Relaxed surfaces of BiSr3C4O12K4SeF3 (Pmm2)

Miller indices refer to the conventional cell with roughly a = 10.5 Å, b = 5.1 Å, c = 9.1 Å. A slab's termination, or an adsorbate's site, needn't be the most stable one. Unless it was free, the lattice is the bulk crystal's, which may come from another functional.

A (010) slab (3 Bi, 12 C, 9 F, 12 K, 36 O, 3 Se and 9 Sr atoms), relaxed in r2SCAN+rVV10 with the first 28 atoms held:
84
Lattice="9.0242 0 0 0 10.3363 0 0 0 28.1563" pbc="T T F"
Se 0.431 0 12.819
K 3.439 0 12.819
F 4.514 2.603 12.819
K 7.423 2.705 12.819
K 2.869 5.168 12.819
F 8.896 5.168 12.819
K 7.423 7.631 12.819
F 4.514 7.733 12.819
O 4.648 0 15.338
C 5.937 0 15.338
Bi 8.909 0 15.338
O 6.573 1.12 15.338
O 2.087 1.477 15.338
O 0.135 2.561 15.338
C 1.429 2.573 15.338
Sr 4.415 2.611 15.338
O 2.052 3.709 15.338
O 6.584 4.052 15.338
O 4.648 5.168 15.338
C 5.941 5.168 15.338
Sr 8.946 5.168 15.338
O 6.584 6.285 15.338
O 2.052 6.627 15.338
Sr 4.415 7.725 15.338
O 0.135 7.775 15.338
C 1.429 7.764 15.338
O 2.087 8.859 15.338
O 6.573 9.216 15.338
Se 8.919 0 7.236
K 3.221 0 7.988
K 7.268 2.872 8.036
K 7.268 7.464 8.036
F 4.579 2.9 8.108
F 8.459 5.168 8.118
F 4.579 7.436 8.108
K 3.226 5.168 8.226
Bi 8.998 0 9.83
O 2.112 1.47 9.995
O 2.112 8.866 9.995
O 0.168 2.557 10.1
O 0.168 7.779 10.1
O 6.669 1.115 10.189
C 1.453 2.564 10.171
C 1.453 7.773 10.171
O 6.669 9.221 10.189
C 6.037 0 10.272
O 4.752 0 10.438
Sr 4.464 2.59 10.416
O 2.081 3.663 10.422
Sr 8.953 5.168 10.388
O 2.081 6.673 10.422
Sr 4.464 7.746 10.416
O 6.594 4.053 10.64
O 4.66 5.168 10.639
C 5.952 5.168 10.646
O 6.594 6.283 10.64
K 3.108 0 17.69
F 4.452 2.526 17.724
K 7.369 2.684 17.669
K 2.846 5.168 17.735
F 8.915 5.168 17.735
K 7.369 7.653 17.669
F 4.452 7.811 17.724
Se 8.979 0 18.229
O 4.808 0 19.824
O 6.566 4.054 19.817
C 5.921 5.168 19.819
O 6.566 6.282 19.817
O 2.028 3.613 19.918
O 4.632 5.168 19.855
O 2.028 6.724 19.918
Sr 4.441 2.559 20.066
Sr 8.932 5.168 20.083
Sr 4.441 7.777 20.066
C 6.021 0 20.275
C 1.421 2.552 20.332
C 1.421 7.785 20.332
O 6.623 1.114 20.503
O 2.08 1.461 20.525
O 2.08 8.875 20.525
O 6.623 9.222 20.503
O 0.153 2.578 20.559
O 0.153 7.758 20.559
Bi 8.968 0 20.771
